Relaxed point defects in In2Si2O7 (C2/m)

Each is one defect in a periodic cell, named by the atoms that it adds and removes. Nearby atoms may have rearranged, and its site needn't be the most stable one. Unless it was free, the lattice is the bulk crystal's, which may come from another functional.

In in place of one Si atom (In17O56Si15, charge -3), loosely relaxed in r2SCAN:
88
Lattice="4.5535 0 9.1895 6.6506 8.6334 0.0044 -6.6506 8.6334 -0.0044" pbc="T T T"
In 3.316 6.964 0.016
In 3.341 10.262 0.004
In 0.031 11.299 0.015
In 0.116 2.522 0.115
O 1.392 15.775 0.856
O -1.992 5.658 1
O 4.694 5.69 0.977
O 1.331 7.28 1.008
O 1.345 9.955 1.021
O 4.53 11.629 1.009
O -1.894 11.688 0.991
O -2.813 8.583 1.212
O 0.418 4.362 1.33
O 3.864 8.598 1.332
O 0.501 12.952 1.274
O 2.038 2.1 1.429
In 0.853 0.342 1.663
Si -2.316 4.325 1.883
Si 0.993 8.613 1.895
Si -2.281 12.998 1.871
O 2.834 4.531 2.342
O -0.558 8.614 2.254
O 2.808 13.043 2.391
Si 1.273 4.323 2.703
Si -2.142 8.614 2.682
Si 1.239 12.978 2.712
Si 4.498 8.492 2.832
O 6.049 8.121 2.928
O -1.497 4.263 3.286
O -4.534 8.621 3.298
O 1.774 8.626 3.315
O -1.453 12.999 3.266
O 0.888 5.661 3.595
O -2.32 7.249 3.566
O 3.947 7.165 3.633
O 4.216 9.911 3.631
O -2.276 9.987 3.563
O 0.949 11.608 3.563
O 0.926 14.276 3.624
O 0.969 3.051 3.688
In 2.336 1.638 4.51
In 5.586 6.104 4.488
In 2.271 15.623 4.537
In -1.06 5.934 4.576
In 2.246 10.276 4.584
In 5.609 11.229 4.556
In -1.031 11.339 4.576
In 2.158 6.923 4.697
O 3.674 2.942 5.557
O 0.2 7.302 5.637
O 0.268 9.977 5.568
O 6.938 9.951 5.597
O 3.566 11.607 5.588
O 3.636 14.302 5.569
O 3.536 5.627 5.686
O 6.938 7.243 5.656
O 6.016 4.414 5.835
O 2.661 8.635 5.919
O 9.334 8.598 5.887
O 6.024 12.88 5.865
Si 3.3 12.971 6.447
Si 3.336 4.234 6.506
Si 6.632 8.611 6.474
Si -0.064 8.675 6.498
O 1.764 4.08 6.85
O 5.046 8.62 6.801
O 1.743 13.09 6.819
O -1.616 8.724 6.916
Si 6.83 4.351 7.239
Si 3.516 8.623 7.295
Si 10.106 8.683 7.298
Si 6.865 12.842 7.254
O 4.128 4.237 7.922
O 7.346 8.597 7.929
O 0.779 8.664 7.878
O 4.095 12.951 7.863
O 3.025 1.421 8.024
O -0.043 11.58 7.994
O -0.022 5.578 8.065
O 6.53 5.647 8.197
O 3.231 7.28 8.169
O 3.268 9.98 8.174
O 6.494 11.529 8.153
O 3.193 15.957 8.17
In 4.571 14.617 9.127
In 4.539 5.934 9.183
In 1.194 6.949 9.172
In 1.309 10.353 9.176

In in place of one Si atom (In17O56Si15, charge -1), loosely relaxed in r2SCAN:
88
Lattice="4.5535 0 9.1895 6.6506 8.6334 0.0044 -6.6506 8.6334 -0.0044" pbc="T T T"
In -0.001 6.029 0.034
In -0.002 11.238 0.033
In 3.325 6.984 0.052
In 3.325 10.283 0.053
O 1.418 1.675 0.853
O 1.421 15.592 0.852
O 4.651 5.64 0.98
O -1.988 5.666 0.994
O 1.33 9.963 1.05
O -1.989 11.601 0.993
O 4.654 11.625 0.983
O 1.331 7.305 1.051
O 0.423 4.363 1.3
O -3.01 8.635 1.282
O 3.886 8.633 1.317
O 0.422 12.904 1.301
Si -2.294 4.323 1.869
In -5.529 8.634 1.868
Si 0.91 8.634 1.915
Si -2.295 12.943 1.87
O -0.667 8.633 2.172
O 2.799 4.305 2.285
O 2.799 12.957 2.28
Si 1.244 4.271 2.695
Si -2.249 8.634 2.746
Si 1.245 12.994 2.695
Si 4.501 8.624 2.819
O 6.085 8.596 2.936
O -1.49 4.264 3.276
O 1.707 8.634 3.324
O -1.487 13.003 3.274
O -4.339 8.635 3.474
O 0.96 2.913 3.565
O 0.942 5.594 3.612
O -2.295 7.235 3.602
O 4.079 7.242 3.595
O -2.293 10.034 3.602
O 4.098 10.01 3.598
O 0.946 11.671 3.612
O 0.964 14.351 3.566
In 5.593 6.076 4.52
In 5.592 11.195 4.527
In -1.015 5.918 4.581
In 2.206 6.962 4.611
In 2.212 10.301 4.608
In -1.012 11.35 4.581
In 2.326 1.681 4.697
In 2.324 15.588 4.696
O 3.709 2.967 5.632
O 3.563 5.669 5.597
O 0.264 7.285 5.6
O 6.952 7.282 5.635
O 0.268 9.985 5.6
O 6.952 9.983 5.632
O 3.564 11.598 5.594
O 3.706 14.301 5.632
O 6.028 4.447 5.84
O 6.028 12.824 5.842
O 2.691 8.633 5.892
O 9.327 8.634 6.025
Si 3.323 4.323 6.456
Si -0.024 8.635 6.473
Si 6.651 8.633 6.503
Si 3.323 12.944 6.456
O 1.764 4.109 6.796
O 5.071 8.633 6.849
O 1.764 13.151 6.798
O -1.573 8.636 6.902
Si 6.862 4.44 7.231
Si 6.864 12.827 7.233
Si 3.517 8.634 7.283
Si 10.189 8.634 7.38
O 4.092 4.403 7.88
O 0.804 8.634 7.864
O 7.397 8.634 7.948
O 4.094 12.866 7.878
O -0.04 5.581 8.006
O -0.044 11.686 8.006
O 3.232 1.347 8.235
O 6.535 5.728 8.181
O 3.227 7.293 8.168
O 3.227 9.975 8.166
O 6.535 11.539 8.181
O 3.233 15.921 8.235
In 4.562 2.758 9.093
In 1.223 6.922 9.119
In 1.22 10.345 9.118
In 4.562 14.509 9.095

In in place of one Si atom (In17O56Si15, charge -2, atomic moments summing to 0.7 μB), loosely relaxed in r2SCAN:
88
Lattice="4.5535 0 9.1895 6.6506 8.6334 0.0044 -6.6506 8.6334 -0.0044" pbc="T T T"
In 0.004 6.043 0.034
In 3.329 6.986 0.044
In 0 11.243 0.028
In 3.332 10.293 0.052
O 1.411 15.638 0.848
O 1.402 1.673 0.872
O 4.652 5.637 0.971
O -1.986 5.67 1.002
O 1.338 9.968 1.047
O -1.99 11.606 0.996
O 4.679 11.624 0.986
O 1.343 7.314 1.057
O 0.427 4.371 1.296
O 3.924 8.639 1.304
O -2.984 8.65 1.277
O 0.427 12.911 1.294
Si -2.285 4.321 1.866
Si 0.922 8.644 1.919
In -5.619 8.653 1.898
Si -2.296 12.95 1.869
O -0.652 8.638 2.186
O 2.803 12.922 2.248
O 2.798 4.307 2.291
Si 1.24 4.277 2.694
Si -2.234 8.648 2.739
Si 1.256 12.981 2.685
Si 4.469 8.533 2.827
O 6.041 8.234 2.987
O -1.503 4.271 3.283
O 1.704 8.652 3.332
O -1.477 13.009 3.266
O 3.947 7.164 3.548
O -4.371 8.651 3.461
O 0.952 2.916 3.558
O 0.922 5.593 3.611
O -2.304 7.253 3.599
O 4.167 9.941 3.608
O -2.289 10.039 3.606
O 0.951 11.658 3.596
O 0.997 14.33 3.563
In 5.607 6.123 4.462
In 5.593 11.208 4.548
In -1.029 5.928 4.579
In 2.168 6.951 4.646
In 2.231 10.298 4.597
In -1.004 11.365 4.584
In 2.338 1.691 4.692
In 2.326 15.599 4.681
O 3.719 2.984 5.633
O 3.555 5.688 5.622
O 0.242 7.301 5.608
O 0.28 9.998 5.604
O 6.959 9.969 5.623
O 3.568 11.607 5.582
O 3.702 14.303 5.632
O 6.973 7.27 5.654
O 6.034 4.47 5.822
O 6.035 12.843 5.849
O 2.694 8.637 5.894
O 9.354 8.641 6.01
Si 3.325 4.336 6.46
Si 6.656 8.627 6.502
Si -0.02 8.657 6.482
Si 3.32 12.949 6.456
O 1.766 4.111 6.805
O 5.076 8.627 6.846
O 1.763 13.134 6.808
O -1.564 8.666 6.927
Si 6.853 4.444 7.22
Si 6.869 12.84 7.24
Si 3.521 8.638 7.284
Si 10.192 8.644 7.376
O 4.09 4.411 7.885
O 0.814 8.645 7.866
O 7.404 8.642 7.946
O 4.099 12.875 7.874
O -0.035 5.591 8.017
O -0.061 11.691 8.002
O 3.222 1.36 8.222
O 6.533 5.73 8.176
O 3.227 7.307 8.178
O 3.232 9.985 8.158
O 6.535 11.547 8.179
O 3.238 15.928 8.226
In 4.566 2.761 9.082
In 1.219 6.942 9.141
In 1.213 10.35 9.128
In 4.569 14.524 9.097
